Relaxed point defects in AlAsZnS (Pmn21)

Each is one defect in a periodic cell, named by the atoms that it adds and removes. Nearby atoms may have rearranged, and its site needn't be the most stable one. Unless it was free, the lattice is the bulk crystal's, which may come from another functional.

Cu in place of one Zn atom (Al12As12CuS12Zn11, charge -1), relaxed in r2SCAN:
48
Lattice="3.9273 -6.7219 6.4354 3.9273 -6.7219 -6.4354 7.8546 6.7219 0" pbc="T T T"
As 7.849 -6.179 -4.039
As 3.928 -6.085 -4.009
S 5.868 -2.841 -3.904
S 9.819 -2.823 -3.921
Al 5.848 -7.318 -3.262
Al 5.898 -0.649 -3.261
Al 9.859 -0.593 -3.269
Cu 3.916 -3.879 -3.057
Zn 7.822 -3.936 -3.128
Zn 11.787 -3.941 -3.106
As 5.885 -7.277 -0.826
As 9.817 -7.284 -0.821
As 1.956 -0.559 -0.821
As 5.894 -0.562 -0.828
As 9.825 -0.555 -0.829
S 7.859 -10.623 -0.694
S 3.941 -3.897 -0.713
S 7.857 -3.904 -0.706
S 11.789 -3.904 -0.7
S 7.868 2.821 -0.7
Al 7.859 -12.835 0.018
Al 3.93 -6.079 -0.04
Al 7.849 -6.115 -0.032
Al 11.78 -6.115 -0.022
Al 3.926 0.598 -0.032
Al 7.858 0.607 -0.04
Zn 2.015 -2.793 0.11
Zn 5.864 -2.793 0.11
Zn 9.816 -2.776 0.113
Zn 5.896 3.942 0.113
Zn 5.898 -9.484 0.159
Zn 9.815 -9.497 0.169
As 3.931 -6.174 2.392
As 7.854 -6.185 2.398
As 11.785 -6.172 2.403
As 7.854 0.551 2.393
S 5.911 -9.561 2.529
S 1.97 -2.825 2.523
S 5.895 -2.831 2.525
S 9.811 -2.826 2.518
Al 5.886 -7.371 3.182
Al 5.887 -0.618 3.188
Al 9.823 -0.613 3.188
Zn 7.856 -3.965 3.343
Zn 11.817 -3.933 3.317
Zn 3.928 -3.963 3.352
As 9.821 -0.552 5.616
S 7.854 -3.907 5.742

Cu in place of one Zn atom (Al12As12CuS12Zn11, charge +1, atomic moments summing to 1.3 μB), relaxed in r2SCAN:
48
Lattice="3.9273 -6.7219 6.4354 3.9273 -6.7219 -6.4354 7.8546 6.7219 0" pbc="T T T"
As 7.881 -6.167 -4.025
As 3.931 -6.082 -4.016
S 5.887 -2.886 -3.934
S 9.842 -2.783 -3.914
Al 5.876 -0.676 -3.258
Al 5.905 -7.314 -3.25
Al 9.803 -0.577 -3.23
Zn 7.876 -3.93 -3.106
Zn 11.787 -3.931 -3.098
Cu 3.931 -3.825 -3.077
As 5.89 -7.274 -0.805
As 9.825 -7.289 -0.813
As 1.96 -0.553 -0.803
As 5.898 -0.577 -0.813
As 9.821 -0.555 -0.797
S 7.851 -10.592 -0.718
S 3.925 -3.921 -0.737
S 7.866 -3.913 -0.698
S 11.779 -3.901 -0.691
S 7.855 2.817 -0.696
Al 7.863 -12.784 -0.055
Al 3.928 -6.106 -0.027
Al 7.862 -6.117 -0.036
Al 11.778 -6.106 -0.031
Al 3.94 0.601 -0.04
Al 7.856 0.612 -0.03
Zn 5.875 -9.503 0.131
Zn 9.828 -9.521 0.114
Zn 1.976 -2.804 0.098
Zn 5.879 -2.82 0.096
Zn 9.811 -2.784 0.125
Zn 5.897 3.939 0.117
As 3.927 -6.168 2.42
As 7.851 -6.198 2.412
As 11.753 -6.178 2.41
As 7.855 0.557 2.417
S 5.891 -9.589 2.519
S 1.956 -2.798 2.509
S 5.901 -2.839 2.503
S 9.806 -2.822 2.53
Al 5.883 -7.376 3.175
Al 5.902 -0.641 3.18
Al 9.817 -0.615 3.192
Zn 7.858 -3.964 3.342
Zn 3.926 -3.925 3.321
Zn 11.773 -3.941 3.332
As 9.827 -0.544 5.645
S 7.869 -3.912 5.745

Cu in place of one Zn atom (Al12As12CuS12Zn11, charge +3), relaxed in r2SCAN:
48
Lattice="3.9273 -6.7219 6.4354 3.9273 -6.7219 -6.4354 7.8546 6.7219 0" pbc="T T T"
As 4.924 -5.833 -4.194
As 7.53 -5.987 -4.129
S 5.911 -2.712 -3.963
S 9.813 -2.85 -3.93
Al 5.805 -0.529 -3.22
Cu 4.102 -3.77 -3.092
Al 9.403 -0.824 -3.079
Al 5.948 -7.656 -3.011
Zn 11.748 -3.987 -3.032
Zn 7.805 -3.831 -3.028
As 9.781 -7.216 -0.827
S 3.924 -3.991 -0.784
As 2.017 -0.63 -0.82
As 5.871 -0.553 -0.8
As 9.812 -0.563 -0.767
S 7.888 -10.552 -0.743
As 5.921 -7.339 -0.673
S 7.836 -3.861 -0.681
S 11.786 -3.862 -0.67
S 7.847 2.818 -0.69
Al 7.972 -12.733 -0.199
Al 11.782 -6.071 -0.086
Al 3.927 0.683 -0.141
Al 3.942 -6.127 -0.027
Al 7.852 -6.055 0.008
Al 7.827 0.625 -0.018
Zn 9.833 -9.435 0.093
Zn 1.998 -2.883 0.08
Zn 5.817 -2.799 0.072
Zn 5.901 3.95 0.088
Zn 5.908 -9.574 0.223
Zn 9.805 -2.793 0.18
As 3.864 -6.232 2.407
As 7.761 -6.117 2.429
As 11.74 -6.104 2.359
As 7.733 0.543 2.411
S 1.937 -2.963 2.497
S 5.786 -2.817 2.472
S 5.973 -9.659 2.589
S 9.778 -2.829 2.564
Al 5.833 -7.415 3.144
Al 5.804 -0.672 3.217
Al 9.733 -0.621 3.23
Zn 3.928 -4.018 3.322
Zn 7.782 -3.886 3.335
Zn 11.774 -3.883 3.379
S 7.847 -3.828 5.711
As 9.881 -0.504 5.706

Cu in place of one Zn atom (Al12As12CuS12Zn11, atomic moments summing to 0.7 μB), relaxed in r2SCAN:
48
Lattice="3.9273 -6.7219 6.4354 3.9273 -6.7219 -6.4354 7.8546 6.7219 0" pbc="T T T"
As 7.873 -6.167 -4.044
As 3.929 -6.109 -4.022
S 5.882 -2.87 -3.919
S 9.839 -2.804 -3.916
Al 5.902 -7.322 -3.249
Al 5.884 -0.657 -3.248
Al 9.809 -0.591 -3.234
Cu 3.921 -3.859 -3.081
Zn 7.855 -3.934 -3.117
Zn 11.79 -3.946 -3.098
As 5.89 -7.271 -0.82
As 9.827 -7.279 -0.821
As 1.96 -0.552 -0.801
As 5.897 -0.577 -0.82
As 9.818 -0.559 -0.808
S 7.863 -10.582 -0.713
S 3.92 -3.945 -0.737
S 7.865 -3.914 -0.706
S 11.782 -3.897 -0.697
S 7.855 2.814 -0.698
Al 7.865 -12.775 -0.046
Al 3.927 -6.117 -0.017
Al 7.86 -6.118 -0.028
Al 11.78 -6.102 -0.022
Al 3.943 0.606 -0.035
Al 7.855 0.604 -0.025
Zn 5.881 -9.482 0.137
Zn 9.837 -9.486 0.148
Zn 1.984 -2.801 0.098
Zn 5.873 -2.816 0.089
Zn 9.809 -2.782 0.123
Zn 5.896 3.943 0.117
As 3.928 -6.171 2.413
As 7.852 -6.191 2.404
As 11.762 -6.174 2.402
As 7.855 0.548 2.407
S 5.89 -9.573 2.521
S 1.961 -2.815 2.511
S 5.894 -2.837 2.499
S 9.805 -2.824 2.531
Al 5.883 -7.364 3.186
Al 5.893 -0.63 3.189
Al 9.822 -0.613 3.198
Zn 7.85 -3.963 3.339
Zn 3.931 -3.936 3.329
Zn 11.785 -3.939 3.329
As 9.828 -0.541 5.643
S 7.864 -3.904 5.739

Cu in place of one Zn atom (Al12As12CuS12Zn11, charge +2, atomic moments summing to 0.7 μB), loosely relaxed in r2SCAN:
48
Lattice="3.9273 -6.7219 6.4354 3.9273 -6.7219 -6.4354 7.8546 6.7219 0" pbc="T T T"
As 7.503 -5.995 -4.128
As 4.788 -5.849 -4.127
S 5.917 -2.694 -3.956
S 9.814 -2.85 -3.928
Al 5.83 -0.519 -3.229
Cu 4.096 -3.778 -3.08
Al 9.415 -0.812 -3.088
Al 5.914 -7.65 -3.02
Zn 11.753 -4.006 -3.041
Zn 7.788 -3.834 -3.038
As 2.001 -0.636 -0.877
As 9.781 -7.219 -0.834
S 3.934 -3.963 -0.759
As 9.821 -0.557 -0.775
As 5.873 -0.535 -0.804
S 7.886 -10.588 -0.732
As 5.919 -7.353 -0.684
S 7.835 -3.858 -0.681
S 11.784 -3.873 -0.677
S 7.849 2.826 -0.684
Al 7.992 -12.779 -0.127
Al 11.785 -6.086 -0.072
Al 3.889 0.658 -0.146
Al 3.95 -6.114 -0.028
Al 7.848 -6.058 -0.004
Al 7.83 0.631 -0.022
Zn 9.814 -9.438 0.103
Zn 1.998 -2.851 0.077
Zn 5.818 -2.781 0.082
Zn 5.889 3.954 0.082
Zn 5.915 -9.587 0.223
Zn 9.811 -2.788 0.173
As 3.888 -6.237 2.392
As 7.793 -6.101 2.405
As 11.752 -6.088 2.366
As 7.742 0.528 2.406
S 1.944 -2.963 2.498
S 5.796 -2.81 2.483
S 5.978 -9.65 2.571
S 9.793 -2.821 2.559
Al 5.879 -7.409 3.13
Al 5.773 -0.65 3.204
Al 9.761 -0.616 3.238
Zn 3.938 -4.034 3.33
Zn 7.8 -3.885 3.34
Zn 11.801 -3.883 3.379
S 7.836 -3.839 5.72
As 9.875 -0.507 5.695
